Relaxed structures: BiTeI on CdPSe3

In the stack, the two sheets are strained by up to about 3% to share a cell.

The stack (Bi9Cd8I9P8Se24Te9), relaxed in r2SCAN+rVV10:
67
Lattice="13.0574 0 0 -6.5287 11.308 0 0 0 24.9709" pbc="T T F"
Se -1.016 1.939 7
Se 5.512 1.938 7
Se 2.093 3.806 7
Se 8.622 3.804 7
Se -1.078 5.564 7.002
Se 5.452 5.565 7
Se -4.279 7.593 7.001
Se 2.25 7.592 7.001
Se -1.171 9.459 7.002
Se 5.358 9.459 6.999
Se -4.342 11.218 6.999
Se 2.186 11.217 7
P 0 3.769 7.642
P 6.529 3.769 7.641
P -3.265 9.425 7.642
P 3.265 9.423 7.642
Cd 3.264 1.884 8.715
Cd 9.793 1.885 8.716
Cd 0 7.538 8.716
Cd 6.528 7.54 8.716
Cd 0 0 8.832
Cd 6.528 0.001 8.834
Cd -3.264 5.653 8.833
Cd 3.265 5.654 8.833
P -0.001 3.768 9.905
P 6.529 3.768 9.902
P -3.266 9.427 9.905
P 3.267 9.423 9.904
Se 1.087 1.968 10.533
Se 7.601 1.97 10.549
Se 4.431 3.743 10.537
Se 7.551 5.596 10.541
Se -2.186 7.633 10.549
Se -5.364 9.382 10.546
Se 1.174 9.381 10.546
Se 4.275 11.265 10.536
Se -2.093 3.732 10.558
Se 1.012 5.599 10.556
Se 4.346 7.63 10.556
Se -2.247 11.257 10.555
I 0.302 2.691 14.186
I 4.664 2.671 14.183
I 9.021 2.686 14.173
I -1.864 6.442 14.178
I 2.49 6.455 14.171
I 6.832 6.461 14.182
I -4.037 10.225 14.178
I 0.302 10.228 14.179
I 4.666 10.211 14.184
Bi 0.309 0.169 16.264
Bi 4.663 0.17 16.254
Bi 9.015 0.17 16.263
Bi -1.865 3.939 16.255
Bi 2.485 3.94 16.263
Bi 6.839 3.939 16.264
Bi -4.043 7.709 16.263
Bi 0.309 7.708 16.262
Bi 4.664 7.71 16.256
Te 2.484 1.428 17.973
Te 6.841 1.428 17.973
Te 11.191 1.424 17.973
Te 0.312 5.197 17.973
Te 4.663 5.193 17.974
Te 9.013 5.197 17.973
Te -1.866 8.962 17.973
Te 2.484 8.967 17.973
Te 6.84 8.966 17.973
